Relaxed structures from a DFT study of these cases:
- a single Mo adatom on Ru(0001), with a quarter layer of O in hcp hollows (2×2)
- a 2-atom Mo cluster on Ru(0001), with a quarter layer of O in hcp hollows (2×2)
- a 3-atom Mo cluster on Ru(0001), with a quarter layer of O in hcp hollows (2×2)
- a 4-atom Mo cluster on Ru(0001), with a quarter layer of O in hcp hollows (2×2)
- a 5-atom Mo cluster on Ru(0001), with a quarter layer of O in hcp hollows (2×2)
- a 6-atom Mo cluster on Ru(0001), with a quarter layer of O in hcp hollows (2×2)

They can include metastable forms and reference structures, such as a clean host or a free molecule. Learned potentials proposed many of the starting structures, and made any amorphous part.

A slab (MoO4Ru64), relaxed in r2SCAN+rVV10 with the first 32 atoms held:
69
Lattice="10.788 0 0 -5.394 9.3427 0 0 0 26" pbc="T T F"
Ru -0.004 1.56 2
Ru 2.693 1.56 2
Ru 5.39 1.56 2
Ru 8.087 1.56 2
Ru -1.353 3.896 2
Ru 1.344 3.896 2
Ru 4.041 3.896 2
Ru 6.738 3.896 2
Ru -2.701 6.231 2
Ru -0.004 6.231 2
Ru 2.693 6.231 2
Ru 5.39 6.231 2
Ru -4.05 8.567 2
Ru -1.353 8.567 2
Ru 1.344 8.567 2
Ru 4.041 8.567 2
Ru 1.344 0.781 4.126
Ru 4.041 0.781 4.126
Ru 6.738 0.781 4.126
Ru 9.435 0.781 4.126
Ru -0.004 3.117 4.126
Ru 2.693 3.117 4.126
Ru 5.39 3.117 4.126
Ru 8.087 3.117 4.126
Ru -1.353 5.453 4.126
Ru 1.344 5.453 4.126
Ru 4.041 5.453 4.126
Ru 6.738 5.453 4.126
Ru -2.701 7.788 4.126
Ru -0.004 7.788 4.126
Ru 2.693 7.788 4.126
Ru 5.39 7.788 4.126
Ru -0.006 1.563 6.213
Ru 5.392 1.563 6.213
Ru -1.336 3.897 6.247
Ru 6.722 3.897 6.247
Ru -2.701 6.226 6.216
Ru 2.693 6.231 6.225
Ru 2.693 1.536 6.267
Ru 8.087 1.541 6.253
Ru 1.331 3.912 6.274
Ru 4.054 3.912 6.274
Ru -0.006 6.208 6.267
Ru 5.392 6.208 6.267
Ru -4.026 8.579 6.265
Ru -1.376 8.579 6.266
Ru 1.372 8.572 6.263
Ru 4.014 8.572 6.263
Ru 2.693 3.119 8.274
Ru 0 7.807 8.271
Ru 5.386 7.807 8.271
Ru 1.424 0.741 8.368
Ru 3.961 0.741 8.368
Ru 6.726 0.717 8.411
Ru 9.449 0.717 8.409
Ru 0.015 3.216 8.381
Ru 5.37 3.216 8.381
Ru 8.087 3.156 8.417
Ru -1.277 5.411 8.375
Ru 1.258 5.423 8.363
Ru 4.128 5.423 8.363
Ru 6.662 5.411 8.376
Ru -2.701 7.889 8.362
Ru 2.693 7.88 8.374
O 2.693 6.232 9.496
O -2.701 6.256 9.5
O 0.092 1.598 9.579
O 5.292 1.597 9.578
Mo 8.091 1.782 10.185

A slab (MoO4Ru64), relaxed in r2SCAN+rVV10 with the first 32 atoms held:
69
Lattice="10.788 0 0 -5.394 9.3427 0 0 0 26" pbc="T T F"
Ru -0.004 1.56 2
Ru 2.693 1.56 2
Ru 5.39 1.56 2
Ru 8.087 1.56 2
Ru -1.353 3.896 2
Ru 1.344 3.896 2
Ru 4.041 3.896 2
Ru 6.738 3.896 2
Ru -2.701 6.231 2
Ru -0.004 6.231 2
Ru 2.693 6.231 2
Ru 5.39 6.231 2
Ru -4.05 8.567 2
Ru -1.353 8.567 2
Ru 1.344 8.567 2
Ru 4.041 8.567 2
Ru 1.344 0.781 4.126
Ru 4.041 0.781 4.126
Ru 6.738 0.781 4.126
Ru 9.435 0.781 4.126
Ru -0.004 3.117 4.126
Ru 2.693 3.117 4.126
Ru 5.39 3.117 4.126
Ru 8.087 3.117 4.126
Ru -1.353 5.453 4.126
Ru 1.344 5.453 4.126
Ru 4.041 5.453 4.126
Ru 6.738 5.453 4.126
Ru -2.701 7.788 4.126
Ru -0.004 7.788 4.126
Ru 2.693 7.788 4.126
Ru 5.39 7.788 4.126
Ru 2.692 1.555 6.225
Ru 1.34 3.9 6.237
Ru 4.045 3.9 6.238
Ru -2.702 6.242 6.221
Ru 2.693 6.227 6.203
Ru 1.361 8.565 6.25
Ru 4.024 8.565 6.25
Ru 8.087 1.547 6.253
Ru 0 1.554 6.259
Ru 5.385 1.554 6.259
Ru -1.358 3.906 6.259
Ru 6.744 3.907 6.259
Ru -0.002 6.22 6.288
Ru 5.387 6.22 6.288
Ru -4.027 8.576 6.271
Ru -1.376 8.576 6.272
Ru 6.766 0.766 8.296
Ru 9.408 0.766 8.296
Ru 8.087 3.063 8.285
Ru -0.022 3.167 8.303
Ru 2.693 3.159 8.344
Ru 5.407 3.166 8.303
Ru 0.007 7.814 8.284
Ru 5.379 7.814 8.284
Ru 1.247 0.727 8.393
Ru 4.14 0.728 8.394
Ru -1.271 5.405 8.371
Ru 1.271 5.398 8.382
Ru 4.114 5.398 8.382
Ru 6.657 5.405 8.371
Ru -2.702 7.813 8.357
Ru 2.693 7.88 8.362
O -2.701 6.197 9.504
O 2.693 6.252 9.492
Mo 2.694 1.732 10.252
O 1.124 0.883 10.472
O 4.265 0.885 10.471

A slab (MoO4Ru64, net moment 0.7 μB), relaxed in RPBE with the first 32 atoms held:
69
Lattice="10.788 0 0 -5.394 9.3427 0 0 0 26" pbc="T T F"
Ru -0.004 1.56 2
Ru 2.693 1.56 2
Ru 5.39 1.56 2
Ru 8.087 1.56 2
Ru -1.353 3.896 2
Ru 1.344 3.896 2
Ru 4.041 3.896 2
Ru 6.738 3.896 2
Ru -2.701 6.231 2
Ru -0.004 6.231 2
Ru 2.693 6.231 2
Ru 5.39 6.231 2
Ru -4.05 8.567 2
Ru -1.353 8.567 2
Ru 1.344 8.567 2
Ru 4.041 8.567 2
Ru 1.344 0.781 4.126
Ru 4.041 0.781 4.126
Ru 6.738 0.781 4.126
Ru 9.435 0.781 4.126
Ru -0.004 3.117 4.126
Ru 2.693 3.117 4.126
Ru 5.39 3.117 4.126
Ru 8.087 3.117 4.126
Ru -1.353 5.453 4.126
Ru 1.344 5.453 4.126
Ru 4.041 5.453 4.126
Ru 6.738 5.453 4.126
Ru -2.701 7.788 4.126
Ru -0.004 7.788 4.126
Ru 2.693 7.788 4.126
Ru 5.39 7.788 4.126
Ru 2.693 1.54 6.318
Ru 8.087 1.546 6.298
Ru -0.007 1.563 6.256
Ru 5.392 1.563 6.256
Ru -1.341 3.896 6.296
Ru 1.332 3.91 6.326
Ru 4.054 3.91 6.326
Ru 6.727 3.896 6.296
Ru -2.701 6.226 6.257
Ru -0.006 6.211 6.32
Ru 2.693 6.232 6.266
Ru 5.392 6.211 6.32
Ru -4.03 8.578 6.315
Ru -1.372 8.578 6.315
Ru 1.367 8.573 6.315
Ru 4.019 8.572 6.315
Ru 2.693 3.119 8.363
Ru -0.002 7.807 8.361
Ru 5.388 7.806 8.361
Ru 1.413 0.748 8.467
Ru 3.972 0.747 8.467
Ru 6.717 0.719 8.517
Ru 9.457 0.719 8.515
Ru 0.014 3.205 8.477
Ru 5.371 3.205 8.477
Ru 8.087 3.152 8.531
Ru -1.285 5.417 8.472
Ru 1.268 5.428 8.461
Ru 4.117 5.428 8.461
Ru 6.67 5.417 8.472
Ru -2.701 7.881 8.457
Ru 2.693 7.865 8.475
O 0.093 1.605 9.742
O 5.291 1.605 9.742
O 2.693 6.227 9.655
O -2.701 6.262 9.651
Mo 8.089 1.761 10.306

A slab (MoO4Ru64), relaxed in PBEsol with the first 32 atoms held:
69
Lattice="10.788 0 0 -5.394 9.3427 0 0 0 26" pbc="T T F"
Ru -0.004 1.56 2
Ru 2.693 1.56 2
Ru 5.39 1.56 2
Ru 8.087 1.56 2
Ru -1.353 3.896 2
Ru 1.344 3.896 2
Ru 4.041 3.896 2
Ru 6.738 3.896 2
Ru -2.701 6.231 2
Ru -0.004 6.231 2
Ru 2.693 6.231 2
Ru 5.39 6.231 2
Ru -4.05 8.567 2
Ru -1.353 8.567 2
Ru 1.344 8.567 2
Ru 4.041 8.567 2
Ru 1.344 0.781 4.126
Ru 4.041 0.781 4.126
Ru 6.738 0.781 4.126
Ru 9.435 0.781 4.126
Ru -0.004 3.117 4.126
Ru 2.693 3.117 4.126
Ru 5.39 3.117 4.126
Ru 8.087 3.117 4.126
Ru -1.353 5.453 4.126
Ru 1.344 5.453 4.126
Ru 4.041 5.453 4.126
Ru 6.738 5.453 4.126
Ru -2.701 7.788 4.126
Ru -0.004 7.788 4.126
Ru 2.693 7.788 4.126
Ru 5.39 7.788 4.126
Ru 8.087 1.538 6.249
Ru -0.001 1.568 6.202
Ru 5.386 1.568 6.202
Ru -1.337 3.895 6.245
Ru 6.723 3.895 6.245
Ru -2.701 6.226 6.211
Ru 2.693 6.237 6.222
Ru 2.693 1.535 6.251
Ru 1.332 3.916 6.261
Ru 4.054 3.916 6.261
Ru -0.006 6.207 6.256
Ru 5.392 6.207 6.256
Ru -4.028 8.577 6.252
Ru -1.375 8.577 6.252
Ru 1.368 8.58 6.254
Ru 4.018 8.58 6.255
Ru 2.693 3.118 8.258
Ru 1.264 5.433 8.35
Ru 4.121 5.433 8.35
Ru -0.005 7.798 8.26
Ru 5.391 7.798 8.26
Ru -2.701 7.876 8.344
Ru 1.429 0.741 8.35
Ru 3.957 0.741 8.35
Ru 6.663 0.717 8.421
Ru 9.509 0.717 8.423
Ru 8.087 3.145 8.377
Ru 0.023 3.21 8.367
Ru 5.363 3.21 8.367
Ru -1.28 5.402 8.357
Ru 6.665 5.402 8.357
Ru 2.693 7.879 8.363
O -2.701 6.245 9.476
O 2.693 6.233 9.482
O 0.173 1.636 9.579
O 5.213 1.636 9.58
Mo 8.085 1.57 10.066

A slab (Mo2O4Ru64), relaxed in r2SCAN+rVV10 with the first 32 atoms held:
70
Lattice="10.788 0 0 -5.394 9.3427 0 0 0 26" pbc="T T F"
Ru -0.004 1.56 2
Ru 2.693 1.56 2
Ru 5.39 1.56 2
Ru 8.087 1.56 2
Ru -1.353 3.896 2
Ru 1.344 3.896 2
Ru 4.041 3.896 2
Ru 6.738 3.896 2
Ru -2.701 6.231 2
Ru -0.004 6.231 2
Ru 2.693 6.231 2
Ru 5.39 6.231 2
Ru -4.05 8.567 2
Ru -1.353 8.567 2
Ru 1.344 8.567 2
Ru 4.041 8.567 2
Ru 1.344 0.781 4.126
Ru 4.041 0.781 4.126
Ru 6.738 0.781 4.126
Ru 9.435 0.781 4.126
Ru -0.004 3.117 4.126
Ru 2.693 3.117 4.126
Ru 5.39 3.117 4.126
Ru 8.087 3.117 4.126
Ru -1.353 5.453 4.126
Ru 1.344 5.453 4.126
Ru 4.041 5.453 4.126
Ru 6.738 5.453 4.126
Ru -2.701 7.788 4.126
Ru -0.004 7.788 4.126
Ru 2.693 7.788 4.126
Ru 5.39 7.788 4.126
Ru 0.002 1.55 6.222
Ru 5.389 1.563 6.229
Ru 4.069 3.874 6.237
Ru -2.71 6.222 6.23
Ru 2.679 6.237 6.21
Ru 5.404 6.208 6.239
Ru -4.034 8.582 6.238
Ru -1.34 8.602 6.224
Ru 4.014 8.59 6.248
Ru 2.684 1.525 6.268
Ru 8.084 1.547 6.276
Ru -1.339 3.911 6.27
Ru 1.314 3.912 6.263
Ru 6.714 3.915 6.268
Ru -0.003 6.203 6.263
Ru 1.37 8.572 6.275
Ru 2.68 3.115 8.259
Ru 8.069 3.155 8.282
Ru 4.014 5.37 8.284
Ru -0.017 7.781 8.259
Ru -2.634 7.853 8.31
Ru 1.415 0.718 8.418
Ru 3.955 0.743 8.363
Ru 6.815 0.739 8.367
Ru 9.347 0.752 8.372
Ru -0.008 3.218 8.367
Ru 5.371 3.205 8.373
Ru -1.292 5.413 8.386
Ru 1.266 5.417 8.384
Ru 5.351 7.816 8.361
Ru 2.701 7.88 8.399
Ru 6.673 5.409 8.51
O -0.025 1.611 9.512
O 5.386 1.557 9.493
O 2.717 6.228 9.629
O -2.625 6.332 9.765
Mo 4.961 6.359 10.374
Mo -4.033 7.601 10.452

A slab (Mo2O4Ru64), relaxed in r2SCAN+rVV10 with the first 32 atoms held:
70
Lattice="10.788 0 0 -5.394 9.3427 0 0 0 26" pbc="T T F"
Ru -0.004 1.56 2
Ru 2.693 1.56 2
Ru 5.39 1.56 2
Ru 8.087 1.56 2
Ru -1.353 3.896 2
Ru 1.344 3.896 2
Ru 4.041 3.896 2
Ru 6.738 3.896 2
Ru -2.701 6.231 2
Ru -0.004 6.231 2
Ru 2.693 6.231 2
Ru 5.39 6.231 2
Ru -4.05 8.567 2
Ru -1.353 8.567 2
Ru 1.344 8.567 2
Ru 4.041 8.567 2
Ru 1.344 0.781 4.126
Ru 4.041 0.781 4.126
Ru 6.738 0.781 4.126
Ru 9.435 0.781 4.126
Ru -0.004 3.117 4.126
Ru 2.693 3.117 4.126
Ru 5.39 3.117 4.126
Ru 8.087 3.117 4.126
Ru -1.353 5.453 4.126
Ru 1.344 5.453 4.126
Ru 4.041 5.453 4.126
Ru 6.738 5.453 4.126
Ru -2.701 7.788 4.126
Ru -0.004 7.788 4.126
Ru 2.693 7.788 4.126
Ru 5.39 7.788 4.126
Ru 2.726 1.547 6.237
Ru -0.016 1.569 6.209
Ru 5.387 1.558 6.228
Ru 6.715 3.867 6.224
Ru -2.698 6.243 6.23
Ru 2.704 6.23 6.223
Ru 5.385 6.21 6.239
Ru -4.023 8.565 6.238
Ru 4.009 8.579 6.248
Ru 8.095 1.535 6.275
Ru -1.328 3.908 6.262
Ru 1.316 3.913 6.263
Ru 4.067 3.919 6.269
Ru -0.01 6.212 6.271
Ru -1.381 8.578 6.267
Ru 1.355 8.575 6.276
Ru 1.401 0.847 8.282
Ru 2.688 3.129 8.259
Ru 8.086 3.131 8.258
Ru 6.715 5.361 8.311
Ru -0.046 7.784 8.281
Ru 6.813 0.736 8.366
Ru 9.361 0.729 8.398
Ru 3.955 0.753 8.373
Ru -0.012 3.202 8.384
Ru 5.38 3.212 8.363
Ru -1.288 5.419 8.386
Ru 1.254 5.405 8.366
Ru 4.131 5.423 8.417
Ru 5.347 7.808 8.367
Ru 2.675 7.88 8.372
Ru -2.694 7.867 8.509
O 5.39 1.565 9.492
O 2.638 6.224 9.511
O 0.01 1.54 9.629
O -2.746 6.112 9.764
Mo -4.362 8.879 10.374
Mo 6.243 6.705 10.453

A slab (Mo2O4Ru64), relaxed in r2SCAN+rVV10 with the first 32 atoms held:
70
Lattice="10.788 0 0 -5.394 9.3427 0 0 0 26" pbc="T T F"
Ru -0.004 1.56 2
Ru 2.693 1.56 2
Ru 5.39 1.56 2
Ru 8.087 1.56 2
Ru -1.353 3.896 2
Ru 1.344 3.896 2
Ru 4.041 3.896 2
Ru 6.738 3.896 2
Ru -2.701 6.231 2
Ru -0.004 6.231 2
Ru 2.693 6.231 2
Ru 5.39 6.231 2
Ru -4.05 8.567 2
Ru -1.353 8.567 2
Ru 1.344 8.567 2
Ru 4.041 8.567 2
Ru 1.344 0.781 4.126
Ru 4.041 0.781 4.126
Ru 6.738 0.781 4.126
Ru 9.435 0.781 4.126
Ru -0.004 3.117 4.126
Ru 2.693 3.117 4.126
Ru 5.39 3.117 4.126
Ru 8.087 3.117 4.126
Ru -1.353 5.453 4.126
Ru 1.344 5.453 4.126
Ru 4.041 5.453 4.126
Ru 6.738 5.453 4.126
Ru -2.701 7.788 4.126
Ru -0.004 7.788 4.126
Ru 2.693 7.788 4.126
Ru 5.39 7.788 4.126
Ru -0.006 1.559 6.235
Ru 5.395 1.558 6.241
Ru -1.343 3.888 6.238
Ru 4.05 3.901 6.226
Ru 6.731 3.901 6.245
Ru -2.693 6.236 6.224
Ru -0.009 6.243 6.244
Ru 2.693 6.238 6.241
Ru 5.39 6.223 6.245
Ru -4.052 8.579 6.238
Ru -1.345 8.557 6.244
Ru 1.328 8.558 6.237
Ru 8.087 1.547 6.271
Ru 2.689 1.551 6.271
Ru 1.334 3.897 6.271
Ru 4.03 8.574 6.271
Ru 6.762 0.763 8.308
Ru 4.033 0.888 8.34
Ru 2.739 3.144 8.272
Ru 5.407 3.132 8.28
Ru 8.026 3.14 8.296
Ru 1.432 5.392 8.34
Ru 4.063 5.461 8.28
Ru 6.756 5.464 8.303
Ru 5.379 7.723 8.296
Ru 2.689 7.818 8.308
Ru 9.337 0.725 8.366
Ru 1.377 0.75 8.36
Ru -0.015 3.161 8.36
Ru -1.419 5.372 8.383
Ru -2.805 7.771 8.383
Ru 0.035 7.811 8.515
O -0.039 1.54 9.49
Mo -0.199 6.016 10.329
Mo -1.635 8.506 10.329
O 3.816 0.945 10.422
O 1.373 5.175 10.422
O -1.173 7.114 11.535

A slab (Mo2O4Ru64), relaxed in RPBE with the first 32 atoms held:
70
Lattice="10.788 0 0 -5.394 9.3427 0 0 0 26" pbc="T T F"
Ru -0.004 1.56 2
Ru 2.693 1.56 2
Ru 5.39 1.56 2
Ru 8.087 1.56 2
Ru -1.353 3.896 2
Ru 1.344 3.896 2
Ru 4.041 3.896 2
Ru 6.738 3.896 2
Ru -2.701 6.231 2
Ru -0.004 6.231 2
Ru 2.693 6.231 2
Ru 5.39 6.231 2
Ru -4.05 8.567 2
Ru -1.353 8.567 2
Ru 1.344 8.567 2
Ru 4.041 8.567 2
Ru 1.344 0.781 4.126
Ru 4.041 0.781 4.126
Ru 6.738 0.781 4.126
Ru 9.435 0.781 4.126
Ru -0.004 3.117 4.126
Ru 2.693 3.117 4.126
Ru 5.39 3.117 4.126
Ru 8.087 3.117 4.126
Ru -1.353 5.453 4.126
Ru 1.344 5.453 4.126
Ru 4.041 5.453 4.126
Ru 6.738 5.453 4.126
Ru -2.701 7.788 4.126
Ru -0.004 7.788 4.126
Ru 2.693 7.788 4.126
Ru 5.39 7.788 4.126
Ru 2.719 1.547 6.291
Ru 8.093 1.538 6.329
Ru -0.013 1.566 6.252
Ru 5.386 1.558 6.27
Ru -1.333 3.906 6.312
Ru 1.323 3.912 6.31
Ru 4.061 3.917 6.322
Ru 6.716 3.87 6.278
Ru -2.699 6.241 6.272
Ru -0.01 6.218 6.321
Ru 2.701 6.231 6.262
Ru 5.385 6.215 6.29
Ru -4.028 8.566 6.293
Ru -1.379 8.575 6.319
Ru 1.353 8.574 6.331
Ru 4.014 8.576 6.304
Ru 2.688 3.129 8.35
Ru 8.088 3.13 8.348
Ru 1.39 0.841 8.381
Ru 6.723 5.375 8.401
Ru -0.046 7.783 8.374
Ru 6.801 0.742 8.465
Ru 9.368 0.734 8.499
Ru 3.964 0.758 8.474
Ru -0.009 3.19 8.472
Ru 5.381 3.2 8.461
Ru -1.306 5.432 8.467
Ru 1.265 5.411 8.461
Ru 4.117 5.429 8.524
Ru 5.358 7.806 8.459
Ru 2.673 7.869 8.47
Ru -2.688 7.85 8.652
O 5.389 1.566 9.651
O 2.629 6.225 9.674
O 0.008 1.542 9.783
O -2.771 6.082 9.96
Mo -4.362 8.871 10.529
Mo 6.2 6.679 10.602

A slab (Mo2O4Ru64), relaxed in PBEsol with the first 32 atoms held:
70
Lattice="10.788 0 0 -5.394 9.3427 0 0 0 26" pbc="T T F"
Ru -0.004 1.56 2
Ru 2.693 1.56 2
Ru 5.39 1.56 2
Ru 8.087 1.56 2
Ru -1.353 3.896 2
Ru 1.344 3.896 2
Ru 4.041 3.896 2
Ru 6.738 3.896 2
Ru -2.701 6.231 2
Ru -0.004 6.231 2
Ru 2.693 6.231 2
Ru 5.39 6.231 2
Ru -4.05 8.567 2
Ru -1.353 8.567 2
Ru 1.344 8.567 2
Ru 4.041 8.567 2
Ru 1.344 0.781 4.126
Ru 4.041 0.781 4.126
Ru 6.738 0.781 4.126
Ru 9.435 0.781 4.126
Ru -0.004 3.117 4.126
Ru 2.693 3.117 4.126
Ru 5.39 3.117 4.126
Ru 8.087 3.117 4.126
Ru -1.353 5.453 4.126
Ru 1.344 5.453 4.126
Ru 4.041 5.453 4.126
Ru 6.738 5.453 4.126
Ru -2.701 7.788 4.126
Ru -0.004 7.788 4.126
Ru 2.693 7.788 4.126
Ru 5.39 7.788 4.126
Ru 2.724 1.55 6.231
Ru -0.016 1.569 6.204
Ru 5.386 1.558 6.223
Ru 6.718 3.865 6.218
Ru -2.698 6.243 6.224
Ru 2.705 6.231 6.217
Ru 5.385 6.211 6.233
Ru -4.025 8.566 6.235
Ru 4.009 8.579 6.24
Ru 8.096 1.536 6.267
Ru -1.33 3.908 6.254
Ru 1.32 3.912 6.254
Ru 4.065 3.919 6.262
Ru -0.011 6.214 6.261
Ru -1.381 8.576 6.263
Ru 1.353 8.575 6.268
Ru 1.4 0.85 8.276
Ru 2.689 3.129 8.251
Ru 8.088 3.131 8.25
Ru 5.382 3.203 8.349
Ru 1.261 5.409 8.349
Ru 6.723 5.359 8.298
Ru -0.043 7.784 8.272
Ru 5.343 7.808 8.347
Ru 6.81 0.738 8.352
Ru 9.369 0.731 8.383
Ru 3.962 0.754 8.362
Ru -0.011 3.196 8.363
Ru -1.291 5.423 8.368
Ru 4.132 5.427 8.406
Ru 2.674 7.875 8.356
Ru -2.695 7.857 8.494
O 5.392 1.563 9.477
O 2.641 6.227 9.492
O 0.009 1.546 9.606
O -2.731 6.109 9.745
Mo -4.361 8.876 10.348
Mo 6.26 6.699 10.418

A slab (Mo3O4Ru64), relaxed in r2SCAN+rVV10 with the first 32 atoms held:
71
Lattice="10.788 0 0 -5.394 9.3427 0 0 0 26" pbc="T T F"
Ru -0.004 1.56 2
Ru 2.693 1.56 2
Ru 5.39 1.56 2
Ru 8.087 1.56 2
Ru -1.353 3.896 2
Ru 1.344 3.896 2
Ru 4.041 3.896 2
Ru 6.738 3.896 2
Ru -2.701 6.231 2
Ru -0.004 6.231 2
Ru 2.693 6.231 2
Ru 5.39 6.231 2
Ru -4.05 8.567 2
Ru -1.353 8.567 2
Ru 1.344 8.567 2
Ru 4.041 8.567 2
Ru 1.344 0.781 4.126
Ru 4.041 0.781 4.126
Ru 6.738 0.781 4.126
Ru 9.435 0.781 4.126
Ru -0.004 3.117 4.126
Ru 2.693 3.117 4.126
Ru 5.39 3.117 4.126
Ru 8.087 3.117 4.126
Ru -1.353 5.453 4.126
Ru 1.344 5.453 4.126
Ru 4.041 5.453 4.126
Ru 6.738 5.453 4.126
Ru -2.701 7.788 4.126
Ru -0.004 7.788 4.126
Ru 2.693 7.788 4.126
Ru 5.39 7.788 4.126
Ru 2.702 1.534 6.247
Ru 8.077 1.534 6.247
Ru -0.004 1.552 6.231
Ru 5.39 1.56 6.241
Ru -1.336 3.906 6.243
Ru 1.328 3.905 6.244
Ru 4.069 3.901 6.247
Ru 6.711 3.901 6.247
Ru -2.708 6.235 6.232
Ru -0.005 6.211 6.244
Ru 2.7 6.235 6.232
Ru 5.389 6.194 6.243
Ru -4.018 8.585 6.243
Ru -1.371 8.588 6.248
Ru 1.362 8.588 6.247
Ru 4.01 8.585 6.243
Ru 2.691 3.118 8.251
Ru 8.088 3.118 8.251
Ru -0.004 3.228 8.342
Ru -1.256 5.397 8.343
Ru 1.248 5.397 8.342
Ru -0.004 7.787 8.251
Ru 5.39 7.788 8.338
Ru 3.952 0.73 8.362
Ru 6.827 0.73 8.362
Ru 1.416 0.758 8.414
Ru 9.363 0.758 8.414
Ru 5.39 3.22 8.362
Ru 4.097 5.402 8.414
Ru 6.683 5.402 8.414
Ru -2.685 7.862 8.414
Ru 2.677 7.862 8.414
O 5.389 1.56 9.474
O -0.005 1.703 9.627
O -2.577 6.159 9.627
O 2.568 6.16 9.627
Mo 4.207 7.106 10.609
Mo 6.571 7.105 10.609
Mo 5.39 9.153 10.609

A slab (Mo3O4Ru64), relaxed in r2SCAN+rVV10 with the first 32 atoms held:
71
Lattice="10.788 0 0 -5.394 9.3427 0 0 0 26" pbc="T T F"
Ru -0.004 1.56 2
Ru 2.693 1.56 2
Ru 5.39 1.56 2
Ru 8.087 1.56 2
Ru -1.353 3.896 2
Ru 1.344 3.896 2
Ru 4.041 3.896 2
Ru 6.738 3.896 2
Ru -2.701 6.231 2
Ru -0.004 6.231 2
Ru 2.693 6.231 2
Ru 5.39 6.231 2
Ru -4.05 8.567 2
Ru -1.353 8.567 2
Ru 1.344 8.567 2
Ru 4.041 8.567 2
Ru 1.344 0.781 4.126
Ru 4.041 0.781 4.126
Ru 6.738 0.781 4.126
Ru 9.435 0.781 4.126
Ru -0.004 3.117 4.126
Ru 2.693 3.117 4.126
Ru 5.39 3.117 4.126
Ru 8.087 3.117 4.126
Ru -1.353 5.453 4.126
Ru 1.344 5.453 4.126
Ru 4.041 5.453 4.126
Ru 6.738 5.453 4.126
Ru -2.701 7.788 4.126
Ru -0.004 7.788 4.126
Ru 2.693 7.788 4.126
Ru 5.39 7.788 4.126
Ru 2.702 1.533 6.248
Ru 8.077 1.535 6.246
Ru -0.004 1.552 6.231
Ru 5.39 1.56 6.241
Ru -1.336 3.906 6.244
Ru 1.327 3.905 6.244
Ru 4.068 3.9 6.246
Ru 6.711 3.902 6.248
Ru -2.708 6.235 6.232
Ru -0.004 6.212 6.244
Ru 2.7 6.235 6.232
Ru 5.389 6.194 6.242
Ru -4.018 8.585 6.242
Ru -1.37 8.588 6.246
Ru 1.363 8.588 6.248
Ru 4.01 8.586 6.242
Ru 2.691 3.119 8.251
Ru 8.088 3.118 8.251
Ru -0.004 3.228 8.342
Ru -1.256 5.397 8.343
Ru 1.248 5.397 8.342
Ru -0.005 7.787 8.251
Ru 5.39 7.789 8.336
Ru 3.953 0.73 8.361
Ru 6.829 0.729 8.361
Ru 1.418 0.757 8.415
Ru 9.364 0.761 8.412
Ru 5.39 3.22 8.361
Ru 4.096 5.401 8.412
Ru 6.682 5.404 8.418
Ru -2.684 7.861 8.411
Ru 2.678 7.862 8.417
O 5.391 1.56 9.473
O -0.002 1.703 9.628
O -2.575 6.159 9.628
O 2.567 6.16 9.628
Mo 4.219 7.085 10.606
Mo 6.583 7.126 10.604
Mo 5.363 9.152 10.607

A slab (Mo3O4Ru64), relaxed in r2SCAN+rVV10 with the first 32 atoms held:
71
Lattice="10.788 0 0 -5.394 9.3427 0 0 0 26" pbc="T T F"
Ru -0.004 1.56 2
Ru 2.693 1.56 2
Ru 5.39 1.56 2
Ru 8.087 1.56 2
Ru -1.353 3.896 2
Ru 1.344 3.896 2
Ru 4.041 3.896 2
Ru 6.738 3.896 2
Ru -2.701 6.231 2
Ru -0.004 6.231 2
Ru 2.693 6.231 2
Ru 5.39 6.231 2
Ru -4.05 8.567 2
Ru -1.353 8.567 2
Ru 1.344 8.567 2
Ru 4.041 8.567 2
Ru 1.344 0.781 4.126
Ru 4.041 0.781 4.126
Ru 6.738 0.781 4.126
Ru 9.435 0.781 4.126
Ru -0.004 3.117 4.126
Ru 2.693 3.117 4.126
Ru 5.39 3.117 4.126
Ru 8.087 3.117 4.126
Ru -1.353 5.453 4.126
Ru 1.344 5.453 4.126
Ru 4.041 5.453 4.126
Ru 6.738 5.453 4.126
Ru -2.701 7.788 4.126
Ru -0.004 7.788 4.126
Ru 2.693 7.788 4.126
Ru 5.39 7.788 4.126
Ru 0.001 1.549 6.234
Ru 2.692 1.562 6.236
Ru 5.391 1.565 6.245
Ru -1.356 3.89 6.246
Ru 1.352 3.886 6.246
Ru -2.697 6.228 6.239
Ru 0.005 6.202 6.196
Ru 2.693 6.232 6.224
Ru 5.384 6.241 6.23
Ru 1.349 8.579 6.228
Ru 8.084 1.554 6.259
Ru 4.04 3.902 6.257
Ru 6.735 3.9 6.254
Ru -4.067 8.565 6.263
Ru -1.353 8.566 6.255
Ru 4.047 8.568 6.257
Ru 4.08 0.815 8.341
Ru -0.007 3.122 8.307
Ru 2.68 3.138 8.301
Ru 5.383 3.179 8.288
Ru 8.099 3.159 8.307
Ru -1.341 5.438 8.286
Ru 1.362 5.444 8.296
Ru 4.027 5.498 8.31
Ru 6.728 5.465 8.288
Ru -2.624 7.738 8.344
Ru -0.044 7.666 8.308
Ru 1.375 0.888 8.38
Ru 6.726 0.936 8.412
Ru 9.418 0.89 8.422
Ru 2.66 7.758 8.394
Ru 5.344 7.744 8.471
O 5.365 1.006 10.057
Mo 0.798 8.688 10.252
Mo -4.175 8.786 10.303
O -2.636 7.888 10.444
Mo 3.678 8.818 10.375
O 2.179 8.396 11.5
O 5.209 9.079 11.503
